Relaxed surfaces of Sc3Se2Ge (Fddd)

Miller indices refer to the conventional cell with roughly a = 7.7 Å, b = 10.9 Å, c = 23.2 Å. A slab's termination, or an adsorbate's site, needn't be the most stable one. Unless it was free, the lattice is the bulk crystal's, which may come from another functional.

A (103) slab (16 Ge, 48 Sc and 32 Se atoms), relaxed in r2SCAN+rVV10:
96
Lattice="10.938 0 0 0 16.4179 0 0 0 23.2461" pbc="T T F"
Ge 1.363 1.321 7.359
Se 6.801 1.375 7.422
Se 9.547 4.049 7.397
Se 4.111 4.069 7.439
Se 1.359 6.791 7.386
Ge 6.828 6.81 7.366
Ge 4.106 9.53 7.359
Se 9.606 9.584 7.422
Se 1.358 12.278 7.439
Se 6.86 12.258 7.397
Se 4.11 15 7.386
Ge 9.579 15.019 7.366
Sc 3.985 1.32 7.684
Sc 9.623 1.269 7.671
Sc 1.359 3.989 7.71
Sc 6.831 4.183 7.689
Sc 9.493 6.816 7.708
Sc 4.16 6.866 7.677
Sc 1.484 9.529 7.684
Sc 6.784 9.478 7.671
Sc 4.11 12.198 7.71
Sc 9.576 12.392 7.689
Sc 6.914 15.025 7.708
Sc 1.309 15.075 7.677
Sc 1.357 1.399 10.156
Sc 9.633 4.129 10.222
Sc 1.306 6.735 10.213
Sc 6.904 6.806 10.164
Sc 4.112 9.608 10.156
Sc 6.774 12.338 10.222
Sc 4.163 14.944 10.213
Sc 9.504 15.015 10.164
Se 4.097 1.302 10.293
Sc 6.837 1.258 10.269
Se 9.564 1.356 10.321
Se 6.827 4.039 10.291
Ge 1.367 4.068 10.297
Sc 4.033 4.066 10.279
Se 4.107 6.822 10.32
Ge 9.573 6.801 10.297
Se 1.372 9.511 10.293
Sc 9.57 9.467 10.269
Se 6.843 9.565 10.321
Se 9.58 12.248 10.291
Sc 1.436 12.275 10.279
Ge 4.102 12.277 10.297
Se 1.362 15.031 10.32
Ge 6.834 15.01 10.297
Se 1.362 1.295 12.926
Ge 6.834 1.316 12.949
Ge 4.102 4.049 12.949
Se 6.843 6.761 12.925
Se 4.107 9.504 12.926
Ge 9.573 9.525 12.949
Ge 1.367 12.258 12.949
Se 9.564 14.97 12.925
Sc 4.163 1.382 13.033
Sc 6.774 3.988 13.024
Sc 1.436 4.051 12.967
Se 9.58 4.078 12.955
Se 1.372 6.815 12.953
Sc 9.57 6.859 12.977
Sc 1.306 9.591 13.033
Sc 9.633 12.197 13.024
Sc 4.033 12.26 12.967
Se 6.827 12.287 12.955
Se 4.097 15.024 12.953
Sc 6.837 15.068 12.977
Sc 9.504 1.311 13.083
Sc 4.112 6.718 13.09
Sc 6.904 9.52 13.083
Sc 1.357 14.927 13.09
Sc 6.914 1.301 15.538
Sc 4.11 4.128 15.537
Sc 9.493 9.51 15.538
Sc 1.359 12.337 15.537
Sc 1.309 1.251 15.569
Sc 9.576 3.934 15.557
Sc 1.484 6.797 15.562
Sc 6.784 6.848 15.575
Sc 4.16 9.46 15.569
Sc 6.831 12.143 15.557
Sc 3.985 15.006 15.562
Sc 9.623 15.057 15.575
Se 1.358 4.048 15.807
Se 6.86 4.068 15.849
Se 9.606 6.742 15.825
Se 4.111 12.257 15.807
Se 9.547 12.277 15.849
Se 6.801 14.951 15.825
Se 4.11 1.326 15.86
Ge 9.579 1.307 15.88
Ge 4.106 6.796 15.888
Se 1.359 9.535 15.86
Ge 6.828 9.516 15.88
Ge 1.363 15.005 15.888

A (010) slab (8 Ge, 24 Sc and 16 Se atoms), relaxed in r2SCAN+rVV10:
48
Lattice="7.7539 0 0 -3.8769 11.5875 0 0 0 23.2366" pbc="T T F"
Se 0.942 2.859 7.382
Se 4.873 2.934 7.382
Ge 0.967 6.76 7.357
Se 4.86 6.77 7.435
Se -2.922 10.611 7.435
Ge 0.971 10.621 7.357
Sc 2.959 0.913 7.701
Sc 6.703 0.886 7.689
Sc -0.887 4.908 7.689
Sc 2.857 4.881 7.701
Sc -0.883 8.688 7.659
Sc 2.821 8.694 7.659
Sc 1.065 2.897 10.213
Sc 4.75 2.897 10.213
Sc 1.02 6.711 10.154
Sc 0.919 10.67 10.154
Ge 2.905 0.962 10.289
Se 6.783 0.996 10.313
Se -0.968 4.798 10.313
Ge 2.911 4.832 10.289
Sc 4.799 6.715 10.274
Se -0.971 8.652 10.288
Se 2.909 8.729 10.288
Sc -2.861 10.666 10.274
Se 0.971 2.935 12.949
Se 4.844 2.859 12.949
Se 0.968 6.79 12.924
Ge 4.843 6.755 12.948
Ge -2.905 10.626 12.948
Se 0.971 10.592 12.924
Sc 2.861 0.921 12.962
Sc 2.954 4.872 12.962
Sc -1.065 8.691 13.024
Sc 3.004 8.69 13.024
Sc 6.835 0.917 13.083
Sc -1.02 4.877 13.083
Sc 0.887 6.679 15.547
Sc 4.897 6.706 15.536
Sc -2.959 10.675 15.536
Sc 1.051 10.702 15.547
Sc 0.883 2.9 15.577
Sc 4.933 2.894 15.577
Se 2.922 0.977 15.802
Se 2.894 4.817 15.802
Ge 6.783 0.966 15.88
Ge -0.967 4.828 15.88
Se -0.942 8.728 15.855
Se 2.881 8.653 15.855

A (102) slab (16 Ge, 48 Sc and 32 Se atoms), relaxed in r2SCAN+rVV10:
96
Lattice="10.938 0 0 5.469 13.9425 0 0 0 27.284" pbc="T T F"
Se 4.064 0.063 7.294
Ge 9.593 0.11 7.26
Sc 6.75 13.837 7.63
Sc 12.361 13.876 7.609
Se 12.323 11.305 7.905
Se 6.821 11.296 7.954
Sc 9.573 11.401 8.194
Sc 15.035 11.53 8.152
Ge 9.577 8.733 8.432
Se 4.133 8.787 8.486
Sc 6.957 8.742 8.745
Sc 12.253 8.728 8.731
Se 6.826 6.075 9.006
Ge 12.298 6.106 8.987
Sc 4.023 6.173 9.297
Sc 9.628 6.212 9.262
Se 4.078 3.44 9.506
Se 9.582 3.5 9.561
Sc 6.829 3.477 9.808
Sc 12.296 3.625 9.76
Sc 9.5 0.783 9.909
Sc 4.167 0.699 10.014
Se 1.361 0.813 10.092
Ge 6.834 0.792 10.058
Sc 6.906 12.021 10.732
Ge 9.571 12.036 10.703
Se 15.043 12.003 10.709
Sc 12.236 12.092 10.675
Sc 9.583 9.397 11.168
Sc 4.099 9.281 11.33
Se 6.843 9.304 11.287
Se 12.311 9.377 11.292
Sc 12.376 6.651 11.742
Sc 6.771 6.59 11.827
Ge 4.103 6.667 11.835
Se 9.574 6.699 11.855
Sc 4.163 4.025 12.26
Ge 6.837 3.984 12.34
Sc 9.506 3.982 12.332
Se 12.3 3.964 12.342
Sc 6.833 1.328 12.706
Se 9.573 1.258 12.728
Sc 1.369 1.221 12.847
Se 4.099 1.315 12.789
Sc 9.512 12.54 13.301
Ge 6.838 12.549 13.353
Sc 15.101 12.486 13.371
Se 12.302 12.581 13.377
Se 9.574 9.842 13.907
Ge 4.1 9.874 13.931
Sc 6.775 9.937 13.913
Sc 12.364 9.882 13.983
Sc 4.1 7.259 14.437
Se 12.308 7.166 14.495
Se 6.834 7.222 14.556
Sc 9.574 7.152 14.578
Se 4.107 4.517 14.941
Ge 9.57 4.496 14.944
Sc 6.901 4.498 14.952
Sc 12.244 4.455 15.024
Ge 1.366 1.813 15.449
Se 6.833 1.781 15.429
Sc 4.031 1.829 15.542
Sc 9.636 1.89 15.457
Se 9.565 13.046 15.992
Sc 6.839 13.142 15.954
Se 15.033 13.118 15.997
Sc 12.293 13.025 16.116
Sc 9.64 10.331 16.609
Se 6.833 10.42 16.575
Ge 12.305 10.387 16.581
Sc 14.97 10.402 16.552
Se 4.108 7.667 17.192
Ge 9.573 7.688 17.226
Sc 12.241 7.782 17.27
Sc 6.907 7.697 17.375
Sc 4.111 4.856 17.524
Sc 9.578 5.004 17.476
Se 6.825 4.98 17.723
Se 12.329 5.04 17.778
Sc 1.446 2.307 17.987
Sc 6.779 2.268 18.022
Ge 4.109 2.374 18.297
Se 9.581 2.405 18.277
Sc 14.919 13.681 18.539
Sc 9.623 13.694 18.553
Se 6.805 13.636 18.798
Ge 12.299 13.69 18.852
Sc 6.841 10.892 19.132
Sc 12.303 11.021 19.09
Se 15.056 11.127 19.33
Se 9.553 11.118 19.379
Sc 9.515 8.546 19.675
Sc 4.188 8.586 19.654
Ge 6.814 8.37 20.024
Se 12.343 8.417 19.99
